Relaxed structures: Pnma CaZrO3(001) on Pnma LaScO3(001)

1 cell of CaZrO3(001) on 1 of LaScO3(001), with [100] along [100]; the film is strained by +1.1% and +0.4% in the plane and −0.5% along its normal. The learned potential PET-MAD placed the film on the substrate, for up to three pairs of terminations. DFT then relaxed up to 6 Å on each side of the interface, with the rest of the substrate held and the rest of the film rigid, and the same atoms of each slab alone.

The interface (14 Ca, 14 La, 84 O, 14 Sc and 14 Zr atoms), relaxed in r2SCAN+rVV10:
140
Lattice="5.7861 0 0 0 8.0829 0 0 0 51.2" pbc="T T F"
O 2.027 0.126 6.587
O 2.025 3.919 6.583
O 0.11 6.065 7.028
La 2.761 6.067 7.326
La 3.05 2.028 7.4
Sc 0.2 4.091 7.484
Sc 0.201 8.038 7.485
O 5.535 2.023 7.626
O 4.121 4.442 8.592
O 4.125 7.679 8.595
O 1.122 4.363 9.219
O 1.125 7.756 9.216
O 2.673 2.022 9.696
La 5.508 6.062 10.17
La 0.252 2.023 10.32
Sc 2.917 4.045 10.256
Sc 2.918 8.081 10.256
O 3.098 6.063 10.815
O 4.594 0.462 11.429
O 4.593 3.58 11.429
O 1.713 0.427 11.93
O 1.713 3.614 11.93
O 0.188 6.062 12.523
La 3.147 2.021 13.024
Sc 0 0 13.087
Sc 0 4.041 13.087
La 2.639 6.062 13.149
O 5.598 2.021 13.651
O 4.073 4.469 14.243
O 4.073 7.655 14.243
O 1.18 4.469 14.766
O 1.18 7.655 14.766
O 2.705 2.021 15.359
Sc 2.893 0 15.923
Sc 2.893 4.041 15.923
La 5.532 6.062 15.861
La 0.254 2.021 15.985
O 3.081 6.062 16.487
O 4.606 0.427 17.08
O 4.606 3.614 17.08
O 1.713 0.427 17.602
O 1.713 3.614 17.602
O 0.188 6.062 18.195
La 3.147 2.021 18.697
Sc 0 0 18.759
Sc 0 4.041 18.759
La 2.639 6.062 18.821
O 5.598 2.021 19.323
O 4.073 4.469 19.916
O 4.073 7.655 19.916
O 1.178 4.459 20.427
O 1.179 7.665 20.426
O 2.711 2.021 21.049
La 5.528 6.062 21.536
Sc 2.887 4.043 21.576
Sc 2.887 8.081 21.576
La 0.247 2.021 21.662
O 3.06 6.062 22.107
O 4.599 0.413 22.744
O 4.598 3.628 22.744
O 1.701 0.397 23.26
O 1.701 3.644 23.26
O 0.155 6.061 23.867
La 3.167 2.02 24.298
Sc 5.782 0.011 24.45
Sc 5.782 4.029 24.45
La 2.597 6.061 24.422
O 5.583 2.02 24.96
O 4.017 4.436 25.535
O 4.017 7.686 25.535
O 1.2 4.513 26.096
O 1.2 7.609 26.096
O 2.647 2.02 26.65
Ca 5.506 6.061 27.071
Ca 0.267 2.021 27.221
Zr 2.878 4.053 27.251
Zr 2.878 8.069 27.25
O 3.149 6.061 27.808
O 4.634 0.479 28.292
O 4.635 3.562 28.291
O 1.738 0.459 28.915
O 1.739 3.582 28.916
O 0.235 6.062 29.365
Ca 3.195 2.019 29.907
Zr 5.771 0 29.969
Zr 5.771 4.04 29.97
Ca 2.564 6.062 30.08
O 5.533 2.021 30.571
O 4.037 4.506 31.06
O 4.037 7.619 31.06
O 1.144 4.5 31.655
O 1.144 7.624 31.655
O 2.646 2.021 32.159
Zr 2.882 0 32.744
Zr 2.881 4.041 32.743
Ca 5.468 6.062 32.664
Ca 0.295 2.02 32.823
O 3.118 6.062 33.328
O 4.619 0.459 33.833
O 4.619 3.582 33.831
O 1.727 0.459 34.428
O 1.725 3.582 34.428
O 0.225 6.062 34.932
Ca 3.188 2.02 35.437
Zr 5.775 0 35.517
Zr 5.774 4.041 35.516
Ca 2.575 6.062 35.596
O 5.539 2.021 36.101
O 4.037 4.5 36.604
O 4.037 7.624 36.605
O 1.144 4.5 37.2
O 1.144 7.624 37.201
O 2.646 2.021 37.704
Ca 5.468 6.062 38.209
Zr 2.882 0 38.289
Zr 2.881 4.041 38.288
Ca 0.295 2.02 38.368
O 3.118 6.062 38.873
O 4.619 0.459 39.378
O 4.619 3.582 39.376
O 1.698 0.492 39.944
O 1.697 3.55 39.943
O 0.226 6.062 40.494
Ca 3.217 2.021 40.925
Zr 0.031 0.001 41.092
Zr 0.03 4.04 41.091
Ca 2.559 6.062 41.117
O 5.497 2.021 41.681
O 3.913 4.383 42.005
O 3.914 7.738 42.008
O 1.193 4.408 42.724
O 1.194 7.717 42.725
O 2.615 2.022 43.831
Zr 3.16 4.106 43.809
Zr 3.161 8.02 43.809
Ca 0.219 2.022 43.918
Ca 0.276 6.064 44.121
O 2.677 6.063 44.41
O 4.911 0.073 44.636
O 4.909 3.969 44.635

The strained slab of Pnma CaZrO3(001) alone (14 Ca, 42 O and 14 Zr atoms), relaxed in r2SCAN+rVV10:
70
Lattice="5.7861 0 0 0 8.0829 0 0 0 32" pbc="T T F"
O 0.86 4.113 6.88
O 0.861 8.016 6.88
O 3.099 2.023 7.103
Ca 5.483 2.023 7.401
Ca 5.544 6.065 7.609
Zr 2.608 0.068 7.709
Zr 2.608 3.977 7.709
O 3.139 6.064 7.706
O 4.564 0.362 8.795
O 4.562 3.682 8.796
O 1.843 0.361 9.505
O 1.843 3.685 9.505
O 0.273 6.064 9.835
Zr 5.74 0.002 10.432
Ca 3.213 2.023 10.399
Zr 5.739 4.044 10.432
Ca 2.553 6.064 10.583
O 5.543 2.022 11.018
O 4.062 4.533 11.565
O 4.062 7.595 11.566
O 1.142 4.502 12.141
O 1.142 7.626 12.141
O 2.643 2.022 12.645
Ca 5.466 6.064 13.15
Zr 2.88 0.002 13.23
Zr 2.879 4.043 13.229
Ca 0.293 2.022 13.309
O 3.116 6.064 13.814
O 4.617 0.461 14.318
O 4.616 3.584 14.317
O 1.724 0.461 14.914
O 1.723 3.584 14.913
O 0.223 6.064 15.417
Ca 3.186 2.022 15.922
Zr 5.773 0.002 16.002
Zr 5.772 4.043 16.002
Ca 2.573 6.064 16.081
O 5.536 2.023 16.587
O 4.035 4.502 17.09
O 4.035 7.626 17.09
O 1.142 4.502 17.686
O 1.142 7.626 17.686
O 2.643 2.022 18.19
Ca 5.466 6.064 18.695
Zr 2.88 0.002 18.775
Zr 2.879 4.043 18.774
Ca 0.293 2.022 18.854
O 3.116 6.064 19.359
O 4.617 0.461 19.863
O 4.616 3.584 19.862
O 1.696 0.494 20.429
O 1.695 3.552 20.429
O 0.224 6.064 20.98
Ca 3.214 2.023 21.41
Zr 0.029 0.003 21.577
Zr 0.028 4.042 21.576
Ca 2.557 6.064 21.603
O 5.495 2.023 22.167
O 3.91 4.385 22.491
O 3.912 7.74 22.493
O 1.191 4.41 23.209
O 1.192 7.719 23.21
O 2.613 2.024 24.317
Zr 3.158 4.108 24.294
Zr 3.159 8.022 24.295
Ca 0.216 2.024 24.403
Ca 0.273 6.066 24.606
O 2.675 6.065 24.896
O 4.909 0.075 25.122
O 4.907 3.971 25.121

The interface (14 Ca, 14 La, 84 O, 14 Sc and 14 Zr atoms), relaxed in r2SCAN+rVV10:
140
Lattice="5.7861 0 0 0 8.0829 0 0 0 51.2" pbc="T T F"
O 3.635 0.083 6.517
O 1.977 3.937 6.585
O 0.246 6.12 7.028
La 2.69 6.165 7.428
La 3.037 2.162 7.476
Sc 0.191 4.121 7.503
Sc 5.449 8.001 7.475
O 5.593 2.027 7.757
O 4.074 4.418 8.552
O 4.284 7.495 8.96
O 1.315 7.734 9.001
O 1.11 4.314 9.259
O 2.726 2.021 9.787
La 0.249 2.026 10.34
Sc 2.928 4.052 10.324
La 5.61 6.052 10.262
Sc 2.899 8.072 10.346
O 3.047 6.041 10.907
O 4.588 0.496 11.535
O 4.627 3.619 11.455
O 1.713 0.427 11.997
O 1.713 3.614 11.997
O 0.188 6.062 12.59
La 3.147 2.021 13.092
Sc 0 0 13.154
Sc 0 4.041 13.154
La 2.639 6.062 13.216
O 5.598 2.021 13.718
O 4.073 4.469 14.311
O 4.073 7.655 14.311
O 1.18 4.469 14.834
O 1.18 7.655 14.834
O 2.705 2.021 15.426
La 5.532 6.062 15.928
Sc 2.893 0 15.99
Sc 2.893 4.041 15.99
La 0.254 2.021 16.053
O 3.081 6.062 16.554
O 4.606 0.427 17.147
O 4.606 3.614 17.147
O 1.713 0.427 17.67
O 1.713 3.614 17.67
O 0.188 6.062 18.262
Sc 0 0 18.826
La 3.147 2.021 18.764
Sc 0 4.041 18.826
La 2.639 6.062 18.889
O 5.598 2.021 19.391
O 4.073 4.469 19.983
O 4.073 7.655 19.983
O 1.178 4.459 20.494
O 1.178 7.665 20.494
O 2.711 2.021 21.117
Sc 2.887 4.043 21.644
La 5.528 6.063 21.604
Sc 2.887 8.081 21.644
La 0.247 2.022 21.729
O 3.059 6.062 22.174
O 4.599 0.413 22.811
O 4.597 3.628 22.812
O 1.701 0.396 23.328
O 1.699 3.644 23.326
O 0.154 6.062 23.934
La 3.166 2.021 24.365
Sc 5.781 0.013 24.517
Sc 5.781 4.03 24.517
La 2.596 6.064 24.49
O 5.583 2.021 25.028
O 4.017 4.439 25.603
O 4.017 7.688 25.603
O 1.2 4.515 26.162
O 1.199 7.61 26.163
O 2.646 2.022 26.716
Ca 5.505 6.06 27.137
Ca 0.267 2.021 27.289
Zr 2.877 4.055 27.317
Zr 2.877 8.071 27.318
O 3.148 6.063 27.875
O 4.631 0.482 28.361
O 4.635 3.565 28.357
O 1.735 0.463 28.98
O 1.739 3.584 28.983
O 0.233 6.064 29.432
Zr 5.77 0.001 30.036
Ca 3.195 2.02 29.974
Zr 5.77 4.041 30.037
Ca 2.563 6.062 30.148
O 5.532 2.023 30.638
O 4.036 4.508 31.127
O 4.036 7.62 31.126
O 1.143 4.502 31.722
O 1.144 7.626 31.722
O 2.645 2.022 32.226
Ca 5.467 6.064 32.731
Zr 2.881 0.002 32.811
Zr 2.88 4.043 32.81
Ca 0.294 2.022 32.89
O 3.117 6.064 33.395
O 4.619 0.461 33.9
O 4.618 3.584 33.898
O 1.726 0.461 34.495
O 1.724 3.584 34.495
O 0.224 6.064 34.999
Ca 3.187 2.022 35.504
Zr 5.775 0.002 35.584
Zr 5.773 4.043 35.583
Ca 2.574 6.064 35.663
O 5.538 2.022 36.168
O 4.036 4.501 36.671
O 4.036 7.626 36.672
O 1.143 4.502 37.267
O 1.144 7.626 37.267
O 2.645 2.022 37.771
Ca 5.467 6.064 38.276
Zr 2.881 0.002 38.356
Ca 0.294 2.022 38.435
Zr 2.88 4.043 38.355
O 3.117 6.064 38.94
O 4.619 0.461 39.445
O 4.618 3.584 39.443
O 1.697 0.493 40.011
O 1.696 3.552 40.01
O 0.225 6.064 40.561
Ca 3.216 2.023 40.992
Zr 0.03 0.003 41.159
Zr 0.029 4.042 41.158
Ca 2.558 6.064 41.184
O 5.496 2.022 41.748
O 3.912 4.385 42.072
O 3.914 7.74 42.075
O 1.192 4.41 42.791
O 1.193 7.719 42.791
O 2.614 2.024 43.898
Zr 3.159 4.108 43.876
Zr 3.16 8.022 43.876
Ca 0.218 2.024 43.985
Ca 0.275 6.066 44.188
O 2.676 6.065 44.477
O 4.91 0.075 44.703
O 4.908 3.971 44.702
